Relaxed point defects in Mg2ZnO3 (Cmc21)

Each is one defect in a periodic cell, named by the atoms that it adds and removes. Nearby atoms may have rearranged, and its site needn't be the most stable one. Unless it was free, the lattice is the bulk crystal's, which may come from another functional.

One interstitial O atom (Mg24O37Zn12, charge -1, atomic moments summing to 0.9 μB), relaxed in r2SCAN:
73
Lattice="9.7813 0 0 0 0 10.2634 4.8906 -8.4681 5.1317" pbc="T T T"
Mg 3.194 -3.699 2.515
Mg 6.568 -3.7 2.513
Mg 1.553 -0.816 2.47
Mg 8.214 -0.818 2.47
Zn 9.77 -3.755 2.59
Zn 4.883 -0.957 2.588
O 4.881 -4.513 3.009
O 9.775 -1.853 3.125
O 3.183 -1.834 3.122
O 6.582 -1.834 3.121
O 8.125 -4.706 3.178
O 11.419 -4.708 3.178
O 4.878 -6.334 4.879
Zn 4.88 -4.445 5.012
Mg 6.421 -7.576 5.133
Mg 13.121 -7.579 5.133
Mg 8.122 -4.724 5.148
Mg 11.422 -4.727 5.148
Zn 9.775 -1.886 5.123
Mg 3.214 -1.832 5.097
Mg 6.553 -1.832 5.096
Zn 9.77 -7.537 5.196
O 8.08 -6.61 5.748
O 11.462 -6.614 5.747
O 9.773 -3.81 5.692
O 3.22 -3.703 5.718
O 6.54 -3.703 5.717
O 4.883 -0.948 5.663
O 1.614 -0.975 5.786
O 8.153 -0.976 5.788
O 4.881 -7.765 6.474
Mg 8.129 -6.61 7.735
Mg 11.417 -6.614 7.733
Mg 3.272 -3.805 7.689
Mg 6.491 -3.804 7.688
Zn 9.776 -3.788 7.686
Zn 4.876 -0.936 7.663
Mg 1.629 -1.008 7.75
Mg 8.135 -1.009 7.752
Zn 4.881 -6.671 8.037
O 9.772 -7.515 8.271
O 4.882 -4.746 8.3
O 8.13 -4.722 8.273
O 11.419 -4.727 8.275
O 3.284 -1.939 8.255
O 6.474 -1.937 8.253
O 9.774 -1.926 8.293
O 6.627 -7.539 8.524
O 12.919 -7.54 8.524
Mg 3.308 -1.926 10.215
Mg 6.454 -1.928 10.213
Zn 9.773 -7.506 10.266
Zn 4.879 -4.751 10.347
Mg 8.154 -4.715 10.253
Mg 11.389 -4.716 10.254
Zn 9.772 -1.892 10.298
Mg 6.531 -7.54 10.462
Mg 13.015 -7.541 10.462
O 1.713 -1.046 10.749
O 8.048 -1.048 10.749
O 3.228 -3.782 10.813
O 6.531 -3.784 10.811
O 8.171 -6.558 10.918
O 11.374 -6.56 10.918
O 9.773 -3.801 10.858
O 4.881 -0.972 10.851
O 4.882 -6.606 10.972
Mg 8.161 -6.59 12.88
Mg 11.382 -6.592 12.879
Zn 4.88 -6.538 13.021
O 6.578 -7.598 13.37
O 12.967 -7.598 13.369
O 9.771 -7.536 13.459

One interstitial Mg atom (Mg25O36Zn12, charge +2), loosely relaxed in r2SCAN:
73
Lattice="9.7813 0 0 0 0 10.2634 4.8906 -8.4681 5.1317" pbc="T T T"
O 1.626 -0.899 0.589
O 4.903 -0.922 0.589
Mg 3.245 -3.676 2.468
Mg 6.458 -3.819 2.601
Zn 9.814 -3.808 2.613
Mg 8.154 -1.094 2.649
Mg 1.623 -0.935 2.563
Zn 4.907 -0.944 2.589
O 3.245 -1.871 3.141
O 4.776 -4.761 3.247
O 8.132 -4.721 3.158
O 6.497 -1.955 3.224
O 9.83 -1.931 3.197
O 11.544 -4.796 3.286
Mg 3.31 -5.68 4.286
Mg 6.497 -7.492 5.131
Zn 9.778 -7.509 5.13
Mg 8.148 -4.677 5.127
Mg 3.261 -1.888 5.109
Mg 6.54 -1.807 5.188
Zn 9.759 -1.799 5.185
Mg 11.205 -4.566 5.338
Mg 13.033 -7.798 5.43
Zn 5.109 -4.534 5.372
O 4.778 -6.519 5.613
O 11.533 -6.507 5.647
O 3.253 -3.861 5.644
O 8.137 -6.542 5.72
O 4.873 -0.963 5.724
O 1.657 -0.934 5.722
O 6.655 -3.652 5.834
O 9.646 -3.664 5.796
O 8.136 -0.831 5.759
Zn 4.901 -6.578 7.69
Mg 8.16 -6.571 7.706
Mg 11.401 -6.589 7.664
Mg 3.267 -3.758 7.683
Zn 4.89 -0.957 7.72
Mg 1.638 -0.947 7.697
Mg 8.155 -0.871 7.747
Mg 6.585 -3.723 7.806
Zn 9.712 -3.709 7.79
O 13.032 -7.598 8.137
O 6.52 -7.52 8.246
O 9.793 -7.513 8.247
O 4.907 -4.682 8.21
O 11.409 -4.7 8.19
O 3.248 -1.901 8.271
O 6.552 -1.843 8.336
O 9.774 -1.818 8.316
O 8.15 -4.723 8.379
Mg 13.04 -7.504 10.148
Mg 6.541 -7.533 10.226
Zn 9.753 -7.545 10.242
Zn 4.874 -4.706 10.223
Mg 11.412 -4.707 10.18
Mg 3.259 -1.831 10.244
Mg 8.156 -4.716 10.347
Mg 6.479 -1.941 10.301
Zn 9.827 -1.944 10.299
O 4.881 -6.607 10.772
O 11.432 -6.58 10.779
O 3.237 -3.74 10.789
O 8.138 -6.603 10.867
O 6.483 -3.809 10.892
O 9.831 -3.828 10.897
O 8.136 -1.155 10.956
Zn 4.978 -6.667 12.705
Mg 11.341 -6.645 12.727
Mg 8.153 -6.607 12.832
O 6.537 -7.539 13.424
O 9.773 -7.525 13.413
O 13.029 -7.426 13.565

One interstitial Zn atom (Mg24O36Zn13, charge +2), loosely relaxed in r2SCAN:
73
Lattice="9.7813 0 0 0 0 10.2634 4.8906 -8.4681 5.1317" pbc="T T T"
O 1.627 -0.907 0.594
O 4.903 -0.928 0.592
O 8.136 -1.131 0.686
Mg 3.251 -3.666 2.464
Mg 6.485 -3.802 2.595
Zn 9.781 -3.786 2.61
Mg 8.155 -1.07 2.645
Mg 1.622 -0.932 2.565
Zn 4.909 -0.942 2.589
O 3.245 -1.867 3.147
O 4.808 -4.74 3.2
O 8.134 -4.728 3.163
O 6.505 -1.945 3.217
O 9.824 -1.92 3.195
O 11.533 -4.782 3.263
Zn 3.342 -5.684 4.188
Mg 6.501 -7.502 5.14
Zn 9.772 -7.513 5.138
Mg 8.15 -4.685 5.134
Mg 3.26 -1.866 5.117
Mg 6.533 -1.821 5.181
Zn 9.762 -1.81 5.184
Mg 11.242 -4.585 5.324
Mg 13.021 -7.77 5.411
Zn 5.056 -4.546 5.409
O 4.794 -6.535 5.635
O 8.133 -6.551 5.723
O 11.5 -6.526 5.672
O 3.242 -3.801 5.687
O 4.879 -0.955 5.726
O 1.649 -0.925 5.727
O 6.634 -3.672 5.818
O 9.669 -3.682 5.783
O 8.132 -0.85 5.756
Zn 4.894 -6.581 7.716
Mg 8.158 -6.575 7.704
Mg 11.398 -6.59 7.685
Mg 3.261 -3.747 7.712
Zn 4.891 -0.958 7.72
Mg 1.637 -0.949 7.7
Mg 8.157 -0.905 7.736
Mg 6.581 -3.731 7.794
Zn 9.727 -3.721 7.778
O 13.029 -7.588 8.166
O 4.904 -4.682 8.213
O 11.412 -4.704 8.212
O 6.52 -7.52 8.25
O 9.787 -7.514 8.256
O 3.248 -1.888 8.281
O 6.55 -1.854 8.333
O 9.778 -1.832 8.314
O 8.152 -4.723 8.364
Mg 6.541 -7.531 10.225
Zn 9.753 -7.54 10.248
Mg 13.035 -7.512 10.168
Zn 4.88 -4.702 10.225
Mg 11.412 -4.706 10.196
Mg 3.26 -1.83 10.248
Mg 8.159 -4.718 10.331
Mg 6.484 -1.937 10.299
Zn 9.821 -1.938 10.299
O 4.881 -6.607 10.769
O 11.429 -6.579 10.789
O 3.241 -3.738 10.787
O 8.135 -6.599 10.871
O 6.494 -3.807 10.888
O 9.823 -3.824 10.899
Zn 5.002 -6.671 12.694
Mg 11.334 -6.646 12.732
Mg 8.154 -6.611 12.836
O 6.538 -7.543 13.433
O 9.772 -7.527 13.419
O 13.026 -7.464 13.537

One interstitial Zn atom (Mg24O36Zn13, charge +1, atomic moments summing to 0.5 μB), loosely relaxed in r2SCAN:
73
Lattice="9.7813 0 0 0 0 10.2634 4.8906 -8.4681 5.1317" pbc="T T T"
O 1.629 -0.906 0.595
O 4.898 -0.932 0.591
O 8.13 -1.127 0.688
Mg 3.254 -3.663 2.464
Mg 6.493 -3.795 2.587
Zn 9.794 -3.793 2.611
Mg 8.157 -1.063 2.645
Mg 1.618 -0.932 2.565
Zn 4.909 -0.939 2.589
O 3.243 -1.861 3.148
O 4.826 -4.723 3.172
O 8.134 -4.724 3.162
O 6.51 -1.939 3.214
O 9.822 -1.917 3.194
O 11.542 -4.785 3.26
Zn 3.375 -5.69 4.169
Mg 6.499 -7.503 5.135
Zn 9.771 -7.511 5.139
Mg 8.147 -4.686 5.132
Mg 3.258 -1.863 5.118
Mg 6.529 -1.824 5.177
Zn 9.764 -1.817 5.185
Mg 11.253 -4.596 5.314
Mg 13.014 -7.766 5.403
Zn 5.05 -4.544 5.406
O 4.801 -6.554 5.645
O 8.126 -6.552 5.722
O 11.485 -6.535 5.687
O 3.233 -3.778 5.708
O 4.878 -0.951 5.724
O 1.649 -0.92 5.726
O 6.637 -3.668 5.822
O 9.676 -3.693 5.781
O 8.128 -0.856 5.753
Zn 4.892 -6.582 7.714
Mg 8.155 -6.575 7.7
Mg 11.396 -6.59 7.692
Mg 3.257 -3.746 7.72
Mg 1.634 -0.951 7.697
Zn 4.892 -0.959 7.719
Mg 8.156 -0.914 7.731
Mg 6.577 -3.736 7.793
Zn 9.734 -3.727 7.777
O 13.022 -7.589 8.178
O 4.903 -4.678 8.218
O 11.414 -4.709 8.229
O 6.526 -7.524 8.254
O 9.782 -7.512 8.26
O 3.246 -1.884 8.284
O 6.551 -1.86 8.332
O 9.778 -1.835 8.313
O 8.151 -4.725 8.363
Mg 6.54 -7.53 10.224
Mg 13.034 -7.514 10.175
Zn 4.876 -4.702 10.231
Mg 11.41 -4.705 10.208
Mg 3.257 -1.828 10.247
Zn 9.753 -7.534 10.253
Mg 8.157 -4.717 10.329
Mg 6.482 -1.933 10.296
Zn 9.818 -1.935 10.3
O 4.883 -6.61 10.759
O 11.429 -6.578 10.796
O 3.235 -3.729 10.788
O 8.131 -6.595 10.871
O 6.499 -3.799 10.879
O 9.817 -3.822 10.894
Zn 5.004 -6.669 12.69
Mg 11.337 -6.65 12.739
Mg 8.153 -6.605 12.837
O 6.545 -7.548 13.43
O 9.768 -7.528 13.417
O 13.019 -7.485 13.535

O in place of one Mg atom (Mg23O37Zn12, charge +2), loosely relaxed in r2SCAN:
72
Lattice="9.7813 0 0 0 0 10.2634 4.8906 -8.4681 5.1317" pbc="T T T"
O 4.911 -0.954 0.585
O 8.158 -0.929 0.588
O 1.61 -1.097 0.678
Mg 3.25 -3.755 2.54
Mg 6.524 -3.77 2.537
Zn 9.782 -3.787 2.576
Zn 4.885 -0.959 2.591
Mg 8.158 -0.968 2.561
Mg 1.613 -0.976 2.65
O 4.885 -4.696 3.134
O 8.128 -4.743 3.149
O 11.429 -4.722 3.129
O 6.534 -1.898 3.143
O 3.263 -1.904 3.177
O 9.757 -1.92 3.177
Zn 10.089 -7.679 5.034
Mg 13.159 -7.554 5.131
Mg 11.417 -4.703 5.098
Mg 8.081 -4.625 5.09
Zn 4.923 -4.53 5.074
Mg 3.268 -1.89 5.145
Mg 6.523 -1.819 5.113
Zn 9.75 -1.926 5.166
O 6.452 -7.192 5.304
O 11.521 -6.583 5.699
O 9.752 -3.856 5.697
O 3.264 -3.793 5.722
O 6.521 -3.68 5.721
O 1.616 -1.034 5.736
O 4.883 -0.928 5.688
O 8.147 -0.918 5.723
O 5.215 -6.562 5.772
O 7.586 -6.539 5.818
Mg 11.418 -6.58 7.68
Mg 3.256 -3.771 7.705
Zn 9.78 -3.792 7.696
Mg 6.519 -3.731 7.694
Mg 1.613 -1.006 7.721
Zn 4.885 -0.956 7.67
Mg 8.161 -0.938 7.701
Mg 8.064 -6.63 7.909
Zn 4.944 -6.597 7.966
O 9.771 -7.508 8.2
O 13.047 -7.539 8.233
O 4.899 -4.688 8.257
O 8.119 -4.72 8.252
O 11.423 -4.719 8.279
O 3.261 -1.892 8.281
O 6.529 -1.861 8.292
O 9.76 -1.906 8.294
O 6.498 -7.61 8.451
Zn 9.803 -7.523 10.219
Mg 13.023 -7.533 10.229
Mg 8.15 -4.683 10.229
Mg 3.281 -1.849 10.244
Zn 4.884 -4.657 10.265
Mg 11.411 -4.692 10.251
Mg 6.548 -1.895 10.262
Zn 9.784 -1.896 10.274
Mg 6.504 -7.57 10.466
O 4.835 -6.551 10.777
O 8.18 -6.566 10.762
O 11.422 -6.579 10.821
O 6.536 -3.759 10.836
O 3.248 -3.728 10.83
O 9.771 -3.771 10.85
Zn 4.865 -6.564 12.778
Mg 8.194 -6.585 12.754
Mg 11.441 -6.588 12.794
O 6.512 -7.534 12.942
O 9.794 -7.503 13.412
O 13.061 -7.521 13.443

O in place of one Mg atom (Mg23O37Zn12, charge -2), relaxed in r2SCAN:
72
Lattice="9.7813 0 0 0 0 10.2634 4.8906 -8.4681 5.1317" pbc="T T T"
O 8.124 -0.938 0.594
Mg 3.244 -3.744 2.53
Zn 9.773 -3.747 2.54
Zn 4.899 -0.956 2.55
Mg 6.525 -3.78 2.563
Mg 1.641 -0.927 2.608
Mg 8.159 -0.938 2.558
O 6.549 -1.902 3.15
O 8.14 -4.714 3.159
O 11.419 -4.698 3.151
O 4.872 -4.645 3.156
O 3.29 -1.897 3.181
O 9.759 -1.875 3.153
O 5.297 -7.156 4.87
Mg 13.116 -7.552 5.075
Mg 8.148 -4.743 5.139
Mg 11.406 -4.712 5.133
Zn 4.883 -4.541 5.122
Mg 3.273 -1.868 5.131
Mg 6.537 -1.859 5.115
Zn 9.769 -1.897 5.128
Zn 9.785 -7.523 5.153
O 11.493 -6.596 5.685
O 9.777 -3.777 5.7
O 3.212 -3.716 5.746
O 6.557 -3.717 5.717
O 1.635 -1.048 5.692
O 4.91 -0.958 5.716
O 8.133 -0.929 5.718
O 8.369 -6.484 5.827
O 4.656 -6.293 5.957
Mg 8.142 -6.634 7.716
Mg 11.433 -6.611 7.655
Mg 3.266 -3.781 7.712
Mg 6.524 -3.784 7.687
Zn 9.765 -3.799 7.688
Mg 1.626 -0.997 7.69
Mg 8.158 -0.957 7.684
Zn 4.894 -0.947 7.719
Zn 4.971 -6.634 7.917
O 13.027 -7.552 8.325
O 9.824 -7.548 8.279
O 4.901 -4.678 8.289
O 8.125 -4.721 8.291
O 11.425 -4.735 8.271
O 3.264 -1.909 8.289
O 6.542 -1.913 8.278
O 9.766 -1.902 8.271
O 6.571 -7.563 8.477
Mg 8.158 -4.698 10.248
Mg 6.542 -1.889 10.25
Zn 9.807 -7.52 10.262
Mg 13.042 -7.507 10.309
Zn 4.905 -4.712 10.299
Mg 11.406 -4.676 10.252
Mg 3.27 -1.866 10.268
Zn 9.823 -1.821 10.29
Mg 6.53 -7.534 10.598
O 4.838 -6.554 10.829
O 8.243 -6.531 10.834
O 3.27 -3.768 10.829
O 9.764 -3.789 10.824
O 4.927 -0.977 10.825
O 11.422 -6.548 10.851
O 6.551 -3.75 10.86
O 1.67 -1.227 10.998
O 6.573 -7.577 12.74
Mg 8.182 -6.593 12.837
Mg 11.397 -6.574 12.819
Zn 4.945 -6.631 13.068
O 12.958 -7.564 13.354
O 9.8 -7.531 13.401

O in place of one Mg atom (Mg23O37Zn12, charge -4), loosely relaxed in r2SCAN:
72
Lattice="9.7813 0 0 0 0 10.2634 4.8906 -8.4681 5.1317" pbc="T T T"
Mg 1.649 -0.922 2.539
Zn 4.813 -0.944 2.51
Mg 8.179 -0.892 2.464
Mg 3.173 -3.848 2.615
Zn 9.728 -3.774 2.657
Mg 6.464 -3.744 2.732
O 6.527 -1.785 3.027
O 4.822 -4.722 3.122
O 3.242 -1.959 3.15
O 9.766 -1.852 3.106
O 11.328 -4.811 3.199
O 8.094 -4.739 3.222
Mg 13.084 -7.72 4.975
Mg 6.475 -1.653 4.981
Zn 9.9 -7.664 5.097
Mg 3.224 -1.978 5.12
Zn 9.767 -1.797 5.093
Mg 11.131 -4.912 5.213
Zn 4.95 -4.824 5.181
Mg 7.973 -4.758 5.259
O 6.385 -3.459 5.403
O 11.597 -6.796 5.648
O 4.637 -6.642 5.578
O 3.099 -3.846 5.676
O 9.668 -3.607 5.693
O 1.654 -0.995 5.724
O 4.803 -0.918 5.669
O 8.11 -0.849 5.659
O 9.175 -6.145 5.872
O 6.746 -5.593 6.56
Zn 5.22 -6.569 7.424
Mg 6.522 -3.939 7.533
Mg 11.402 -6.675 7.585
Mg 8.13 -6.461 7.57
Mg 3.225 -3.865 7.625
Mg 8.142 -1.046 7.61
Zn 9.747 -3.792 7.654
Zn 4.876 -1.053 7.654
Mg 1.629 -0.976 7.711
O 13.047 -7.537 8.249
O 11.386 -4.786 8.243
O 6.523 -2 8.216
O 9.757 -7.556 8.27
O 4.833 -4.649 8.332
O 3.23 -1.983 8.252
O 9.781 -1.886 8.264
O 6.638 -7.624 8.456
O 8.215 -4.59 8.491
Zn 9.725 -7.492 10.227
Mg 13.081 -7.457 10.184
Mg 11.37 -4.735 10.225
Mg 3.234 -1.97 10.233
Mg 6.511 -2.014 10.206
Zn 4.883 -4.725 10.282
Zn 9.839 -1.928 10.268
Mg 6.552 -7.53 10.436
Mg 8.137 -4.677 10.387
O 11.413 -6.598 10.822
O 4.885 -1.078 10.771
O 8.122 -1.085 10.769
O 4.877 -6.587 10.856
O 8.194 -6.533 10.921
O 3.196 -3.832 10.887
O 9.798 -3.821 10.93
O 1.668 -1.149 10.897
O 6.498 -3.792 10.986
Mg 11.398 -6.657 12.795
Zn 4.9 -6.63 12.916
Mg 8.167 -6.61 12.897
O 6.548 -7.567 13.031
O 12.991 -7.65 13.289
O 9.793 -7.627 13.354

O in place of one Mg atom (Mg23O37Zn12, charge +1, atomic moments summing to 0.9 μB), loosely relaxed in r2SCAN:
72
Lattice="9.7813 0 0 0 0 10.2634 4.8906 -8.4681 5.1317" pbc="T T T"
O 4.912 -0.951 0.577
O 8.154 -0.914 0.582
O 1.617 -1.119 0.7
Mg 3.258 -3.766 2.537
Mg 6.521 -3.776 2.546
Zn 9.778 -3.797 2.561
Zn 4.887 -0.955 2.587
Mg 8.162 -0.965 2.554
Mg 1.608 -0.969 2.672
O 4.886 -4.698 3.143
O 11.433 -4.724 3.133
O 6.536 -1.895 3.136
O 8.124 -4.748 3.152
O 3.269 -1.911 3.16
O 9.747 -1.925 3.158
Zn 10.081 -7.669 5.038
Mg 13.182 -7.534 5.14
Mg 11.413 -4.698 5.101
Zn 4.919 -4.568 5.092
Mg 8.068 -4.649 5.094
Mg 3.272 -1.902 5.126
Zn 9.749 -1.942 5.146
Mg 6.525 -1.822 5.108
O 6.448 -7.144 5.324
O 11.521 -6.58 5.698
O 9.74 -3.876 5.699
O 3.262 -3.794 5.723
O 6.519 -3.673 5.715
O 1.622 -1.081 5.701
O 4.884 -0.933 5.683
O 8.145 -0.919 5.721
O 5.175 -6.536 5.817
O 7.595 -6.5 5.877
Mg 11.417 -6.578 7.679
Mg 3.262 -3.77 7.703
Zn 9.78 -3.789 7.696
Mg 6.519 -3.731 7.687
Mg 1.615 -0.998 7.678
Zn 4.878 -0.951 7.667
Mg 8.171 -0.929 7.698
Mg 8.05 -6.629 7.924
Zn 4.952 -6.604 7.991
O 9.771 -7.504 8.19
O 13.035 -7.542 8.234
O 4.902 -4.679 8.256
O 8.119 -4.709 8.261
O 11.428 -4.718 8.28
O 3.257 -1.89 8.281
O 6.532 -1.855 8.285
O 9.767 -1.902 8.282
O 6.502 -7.617 8.497
Zn 9.802 -7.52 10.218
Mg 13.031 -7.533 10.226
Mg 8.151 -4.679 10.235
Mg 3.28 -1.85 10.244
Zn 4.887 -4.66 10.267
Mg 11.413 -4.696 10.254
Mg 6.551 -1.889 10.255
Zn 9.776 -1.896 10.266
Mg 6.506 -7.581 10.543
O 11.428 -6.584 10.824
O 4.823 -6.545 10.757
O 8.2 -6.55 10.755
O 9.777 -3.78 10.834
O 3.245 -3.725 10.832
O 6.54 -3.746 10.844
O 6.521 -7.552 12.836
Zn 4.88 -6.571 12.775
Mg 8.174 -6.591 12.75
Mg 11.444 -6.588 12.794
O 9.792 -7.498 13.413
O 13.057 -7.518 13.452

O in place of one Mg atom (Mg23O37Zn12, charge -1, atomic moments summing to 0.9 μB), loosely relaxed in r2SCAN:
72
Lattice="9.7813 0 0 0 0 10.2634 4.8906 -8.4681 5.1317" pbc="T T T"
O 8.116 -0.958 0.595
O 1.607 -1.064 0.683
Mg 3.243 -3.752 2.539
Mg 6.526 -3.788 2.565
Zn 9.78 -3.76 2.571
Zn 4.898 -0.953 2.562
Mg 8.15 -0.96 2.56
Mg 1.63 -0.902 2.615
O 9.77 -1.871 3.147
O 4.872 -4.691 3.156
O 8.14 -4.711 3.165
O 11.428 -4.71 3.157
O 3.266 -1.896 3.158
O 6.538 -1.914 3.159
O 5.449 -7.347 5.026
Mg 13.089 -7.589 5.091
Mg 8.17 -4.732 5.144
Mg 11.41 -4.717 5.135
Zn 4.916 -4.556 5.119
Mg 3.272 -1.878 5.12
Mg 6.538 -1.864 5.126
Zn 9.779 -1.89 5.13
Zn 9.784 -7.519 5.157
O 11.508 -6.598 5.689
O 3.252 -3.752 5.73
O 9.794 -3.766 5.705
O 6.561 -3.731 5.723
O 1.645 -1.032 5.694
O 4.904 -0.968 5.714
O 8.138 -0.923 5.721
O 8.36 -6.482 5.821
O 4.761 -6.424 5.898
Mg 8.155 -6.619 7.716
Mg 11.418 -6.605 7.656
Mg 3.253 -3.761 7.707
Mg 6.535 -3.775 7.695
Zn 9.772 -3.795 7.691
Mg 1.615 -0.98 7.686
Mg 8.161 -0.955 7.689
Zn 4.886 -0.947 7.714
Zn 4.957 -6.619 8.002
O 13.031 -7.553 8.29
O 9.822 -7.547 8.292
O 4.891 -4.676 8.261
O 8.133 -4.712 8.302
O 11.43 -4.734 8.277
O 3.246 -1.892 8.295
O 6.54 -1.901 8.278
O 9.768 -1.897 8.277
O 6.573 -7.543 8.474
Zn 9.8 -7.525 10.276
Mg 13.02 -7.521 10.271
Zn 4.878 -4.655 10.274
Mg 8.161 -4.697 10.262
Mg 11.402 -4.688 10.257
Mg 6.518 -1.89 10.251
Zn 9.792 -1.867 10.283
Mg 3.241 -1.812 10.271
Mg 6.545 -7.526 10.573
O 4.823 -6.535 10.766
O 9.776 -3.781 10.845
O 3.238 -3.72 10.833
O 4.913 -0.969 10.836
O 11.431 -6.559 10.861
O 8.24 -6.531 10.853
O 6.535 -3.756 10.859
O 6.524 -7.543 12.772
Zn 4.881 -6.597 12.838
Mg 11.404 -6.584 12.831
Mg 8.176 -6.593 12.855
O 9.803 -7.534 13.408
O 13.014 -7.542 13.386

O in place of one Mg atom (Mg23O37Zn12, charge -3, atomic moments summing to 0.9 μB), loosely relaxed in r2SCAN:
72
Lattice="9.7813 0 0 0 0 10.2634 4.8906 -8.4681 5.1317" pbc="T T T"
Zn 4.862 -0.925 2.509
Mg 8.18 -0.941 2.49
Mg 3.24 -3.794 2.581
Mg 6.511 -3.765 2.65
Zn 9.765 -3.808 2.609
Mg 1.622 -0.932 2.554
O 3.259 -1.909 3.125
O 9.764 -1.905 3.122
O 6.535 -1.836 3.06
O 8.122 -4.751 3.193
O 11.412 -4.775 3.155
O 4.871 -4.703 3.15
Zn 9.821 -7.702 5.035
Mg 6.511 -1.695 5.016
Mg 12.998 -7.613 5.06
Mg 11.381 -4.783 5.145
Mg 3.246 -1.879 5.09
Zn 9.765 -1.904 5.115
Mg 8.015 -4.765 5.197
Zn 4.966 -4.729 5.178
O 6.487 -3.493 5.527
O 11.379 -6.697 5.632
O 9.74 -3.775 5.678
O 3.18 -3.711 5.672
O 1.624 -1.028 5.723
O 4.852 -0.91 5.664
O 8.151 -0.883 5.693
O 8.723 -6.437 5.827
O 4.267 -6.334 5.872
O 6.689 -5.791 6.424
Mg 6.568 -3.948 7.51
Mg 11.429 -6.654 7.601
Zn 5.102 -6.6 7.571
Mg 3.289 -3.842 7.621
Zn 4.902 -1.063 7.648
Mg 8.057 -6.574 7.667
Zn 9.794 -3.822 7.662
Mg 1.631 -0.996 7.708
Mg 8.16 -1.017 7.652
O 11.446 -4.774 8.242
O 6.55 -1.998 8.221
O 13.023 -7.587 8.273
O 9.773 -7.535 8.27
O 4.909 -4.654 8.311
O 3.251 -1.962 8.269
O 9.783 -1.923 8.257
O 8.211 -4.675 8.387
O 6.548 -7.631 8.509
Zn 9.762 -7.482 10.236
Mg 13.076 -7.492 10.203
Mg 11.41 -4.722 10.226
Mg 6.532 -1.998 10.198
Mg 3.226 -1.928 10.249
Zn 4.899 -4.699 10.261
Mg 8.158 -4.704 10.309
Zn 9.823 -1.91 10.26
Mg 6.513 -7.546 10.52
O 11.438 -6.588 10.829
O 4.907 -1.086 10.778
O 8.12 -1.011 10.781
O 4.84 -6.553 10.85
O 8.193 -6.547 10.883
O 3.232 -3.799 10.869
O 6.542 -3.797 10.934
O 9.798 -3.824 10.877
O 1.638 -1.115 10.902
Mg 11.411 -6.638 12.796
O 6.518 -7.566 12.94
Zn 4.877 -6.597 12.874
Mg 8.163 -6.622 12.863
O 9.798 -7.617 13.319
O 13.008 -7.612 13.367

O in place of one Zn atom (Mg24O37Zn11, charge +2), loosely relaxed in r2SCAN:
72
Lattice="9.7813 0 0 0 0 10.2634 4.8906 -8.4681 5.1317" pbc="T T T"
O 1.656 -0.95 0.587
O 8.131 -0.883 0.588
Mg 8.215 -0.945 2.533
Mg 3.232 -3.754 2.552
Zn 9.764 -3.756 2.581
Mg 6.56 -3.723 2.552
Mg 1.654 -0.974 2.553
Zn 4.909 -0.954 2.556
O 11.41 -4.703 3.135
O 4.9 -4.648 3.056
O 3.279 -1.896 3.149
O 9.797 -1.853 3.148
O 6.592 -1.835 3.138
O 8.135 -4.705 3.156
Mg 12.993 -7.527 5.028
Zn 9.787 -7.532 5.143
Mg 8.144 -4.708 5.127
Mg 11.384 -4.683 5.095
Zn 4.873 -4.649 5.053
Mg 3.268 -1.863 5.125
Mg 6.518 -1.872 5.116
Zn 9.797 -1.868 5.143
Mg 6.573 -7.547 5.154
O 4.885 -6.56 5.287
O 8.165 -6.575 5.738
O 11.44 -6.56 5.711
O 3.245 -3.76 5.702
O 6.5 -3.766 5.718
O 9.761 -3.76 5.712
O 4.899 -0.948 5.705
O 8.139 -0.914 5.674
O 1.649 -0.958 5.755
Mg 11.338 -6.482 7.649
Mg 3.129 -3.76 7.644
Mg 8.204 -6.611 7.706
Mg 6.535 -3.832 7.667
Zn 9.716 -3.731 7.7
Mg 1.636 -0.976 7.72
Zn 4.891 -0.954 7.688
Mg 8.123 -0.992 7.663
O 4.603 -6.447 7.825
O 9.854 -7.535 8.278
O 13.236 -7.18 8.331
O 4.638 -5.121 8.289
O 8.114 -4.743 8.29
O 11.351 -4.673 8.291
O 6.504 -1.971 8.267
O 3.278 -1.942 8.282
O 9.757 -1.861 8.28
O 6.715 -7.646 8.38
Mg 6.522 -1.874 10.247
Mg 6.565 -7.548 10.321
Zn 9.794 -7.529 10.279
Mg 8.162 -4.711 10.265
Mg 11.369 -4.673 10.265
Mg 3.28 -1.882 10.255
Zn 9.781 -1.856 10.27
Mg 13.098 -7.472 10.487
Zn 4.885 -4.755 10.569
O 11.433 -6.552 10.826
O 3.25 -3.77 10.826
O 6.522 -3.76 10.818
O 4.902 -0.952 10.833
O 8.175 -6.574 10.87
O 9.756 -3.738 10.854
O 4.969 -6.62 10.998
Mg 8.185 -6.583 12.838
Mg 11.371 -6.568 12.801
Zn 4.938 -6.625 13.042
O 12.99 -7.558 13.312
O 6.6 -7.57 13.434
O 9.795 -7.542 13.417
